Relaxed surfaces of ZnPtO3 (R3c)

Miller indices refer to the conventional cell with roughly a = 5.2 Å, c = 13.8 Å. A slab's termination, or an adsorbate's site, needn't be the most stable one. Unless it was free, the lattice is the bulk crystal's, which may come from another functional.

A (01-12) slab (18 O, 6 Pt and 6 Zn atoms), relaxed in r2SCAN with the first 10 atoms held:
30
Lattice="5.2128 0 0 0 5.4101 0 0 0 23.973" pbc="T T F"
O 1.868 2.607 10.861
O 0.739 5.312 10.861
Zn 2.606 0.498 11.109
Zn 0 3.203 11.109
O 4.17 1.812 12.049
O 3.649 4.517 12.049
Pt 0 0.212 12.728
Pt 2.606 2.917 12.728
O 1.782 1.101 13.112
O 0.825 3.806 13.112
O 3.267 2.256 7.093
O 4.552 4.961 7.093
Zn 2.769 0.315 7.37
Zn 5.05 3.02 7.37
O 1.02 1.571 8.174
O 1.587 4.276 8.174
Pt 2.603 2.656 8.918
Pt 0.003 5.361 8.918
O 3.45 0.86 9.387
O 4.369 3.565 9.387
O 4.435 0.045 14.614
O 3.384 2.75 14.614
Zn 2.53 0.77 14.893
Zn 0.076 3.475 14.893
O 1.122 2.139 15.845
O 1.484 4.845 15.845
Pt 5.072 0.663 16.489
Pt 2.747 3.368 16.489
O 3.737 1.812 17.216
O 4.082 4.517 17.216

A (11-20) slab (24 O, 8 Pt and 8 Zn atoms), relaxed in r2SCAN:
40
Lattice="5.4101 0 0 0.3874 7.5028 0 0 0 24.6455" pbc="T T F"
O 4.852 1.455 6.366
Zn 4.251 2.792 7.472
Pt 0.096 0.25 7.596
O 2.135 7.104 8.008
O 3.919 4.35 8.323
O 4.653 6.836 8.633
O 1.117 3.839 8.845
O 3.013 1.901 8.983
Zn 5.367 5.181 9.546
Pt 2.686 0.029 9.669
Zn 0.473 2.22 9.799
Pt 2.814 3.75 9.836
O 0.889 0.476 10.44
O 2.652 5.667 10.458
O 4.503 3.145 10.863
O 3.553 0.389 11.436
O 1.734 3.027 11.399
O 5.425 5.585 11.515
Pt 5.772 7.483 12.199
Zn 3.339 5.839 12.276
Zn 3.145 2.087 12.369
Pt 5.578 3.732 12.446
O 5.231 1.833 13.13
O 3.747 4.141 13.21
O 1.927 6.779 13.247
O 4.697 6.897 13.783
O 2.458 1.916 14.187
O 1.083 4.227 14.206
Zn 0.666 5.971 14.847
Pt 3.007 7.502 14.809
Pt 2.88 3.781 14.977
Zn 5.173 1.43 15.099
O 3.207 5.652 15.662
O 0.923 0.087 15.801
O 4.46 3.084 16.013
O 3.725 0.599 16.323
O 1.942 3.353 16.638
Pt 0.289 4.001 17.05
Zn 4.445 6.543 17.174
O 5.046 5.207 18.28

A (0001) slab (18 O, 6 Pt and 6 Zn atoms), relaxed in r2SCAN with the first 10 atoms held:
30
Lattice="5.2128 0 0 -2.6064 4.5144 0 0 0 27.0439" pbc="T T F"
Pt 0 3.01 11.606
O -0.739 1.379 12.557
O 1.782 3.185 12.557
O -1.043 4.465 12.557
Zn 2.606 1.505 13.19
Pt 0 0 13.854
O 3.431 0.176 14.805
O 1.043 1.455 14.805
O 3.345 2.884 14.805
Zn 0 3.01 15.438
Pt 0 0 7.724
O 1.897 0.161 7.959
O 4.125 1.562 7.959
O 1.798 2.791 7.959
Zn 0 3.01 8.819
Pt 2.606 1.505 9.269
O 0.829 1.663 10.284
O -1.581 2.965 10.284
O 0.752 4.401 10.284
Zn 0 0 10.981
Pt 2.606 1.505 16.113
O -0.821 1.588 17.055
O 1.642 3.009 17.055
O -0.82 4.432 17.055
Zn 0 0 18.202
Pt 0 3.01 18.252
O 0.72 1.539 19.293
O -1.634 3.121 19.293
O 0.914 4.369 19.293
Zn 2.606 1.505 19.387

A (01-15) slab (60 O, 20 Pt and 20 Zn atoms), relaxed in r2SCAN with the first 36 atoms held:
100
Lattice="5.2128 0 0 0 17.5296 0 0 0 25.8682" pbc="T T F"
O 4.474 7.448 11.079
O 1.868 16.213 11.079
O 3.431 2.679 11.31
O 0.825 11.443 11.31
Zn 2.606 7.881 11.558
Zn 0 16.646 11.558
Pt 2.606 4.484 11.741
Pt 0 13.249 11.741
O 1.563 6.221 11.812
O 4.17 14.986 11.812
O 0.739 1.128 12.237
O 3.345 9.893 12.237
O 4.388 5.123 12.468
O 1.782 13.888 12.468
Zn 2.606 1.561 12.716
Zn 0 10.326 12.716
Pt 0 6.929 12.899
Pt 2.606 15.694 12.899
O 1.043 8.666 12.969
O 3.649 17.431 12.969
O 1.868 3.573 13.394
O 4.474 12.337 13.394
O 3.431 7.568 13.625
O 0.825 16.333 13.625
Zn 0 4.006 13.873
Zn 2.606 12.77 13.873
Pt 0 0.609 14.057
O 4.17 2.346 14.127
Pt 2.606 9.374 14.057
O 1.563 11.111 14.127
O 0.739 6.017 14.552
O 3.345 14.782 14.552
O 1.782 1.248 14.783
O 4.388 10.013 14.783
Zn 2.606 6.45 15.031
Zn 0 15.215 15.031
O 3.968 5.417 7.021
O 3.215 0.465 7.705
Pt 5.177 4.225 7.682
O 0.708 9.148 7.696
O 4.994 13.121 7.701
O 1.849 4.325 7.798
Zn 5.032 0.587 8.169
Pt 2.666 6.168 8.204
Zn 2.517 9.558 8.167
O 3.57 7.909 8.322
Pt 5.156 14.752 8.482
O 0.886 16.546 8.456
O 4.575 2.676 8.7
O 2.02 11.379 8.793
Zn 0.113 11.694 8.98
O 3.429 15.493 9
O 0.963 6.695 9.076
Zn 2.599 3.057 9.217
Pt 0.028 8.433 9.342
O 1.509 1.429 9.43
O 4.18 10.174 9.445
Pt 2.568 17.217 9.371
O 3.344 4.931 9.962
O 0.819 13.714 9.959
O 4.316 0.299 10.228
O 1.726 9.042 10.26
Zn 5.212 5.528 10.373
Zn 2.649 14.271 10.412
Pt 5.209 2.092 10.59
O 1.039 3.816 10.65
Pt 2.61 10.849 10.585
O 3.665 12.584 10.617
Pt 2.586 3.052 15.175
Pt 0.029 11.831 15.222
O 3.621 4.794 15.31
O 1.011 13.585 15.263
O 4.345 17.236 15.633
O 1.853 8.346 15.69
Zn 5.169 8.643 15.892
O 0.863 3.654 16.041
O 3.443 12.525 15.976
Pt 0.012 5.439 16.386
Pt 2.541 14.349 16.354
O 1.506 16.09 16.447
O 4.149 7.174 16.551
Zn 2.38 0.515 16.753
O 0.961 11.085 16.923
O 3.088 2.502 17.025
O 1.775 6.016 17.157
O 4.273 14.887 17.215
Pt 5.014 16.769 17.425
Zn 5.025 2.586 17.462
Zn 2.791 4.45 17.64
Pt 2.535 7.932 17.643
O 0.698 0.943 17.706
Zn 2.534 11.828 17.683
Zn 5.151 13.32 17.979
O 4.661 4.508 18.073
O 1.806 13.632 18.076
Pt 5 10.044 18.154
O 3.473 17.4 18.244
O 0.809 8.436 18.326
O 4.173 11.774 18.582
O 3.413 9.124 18.791
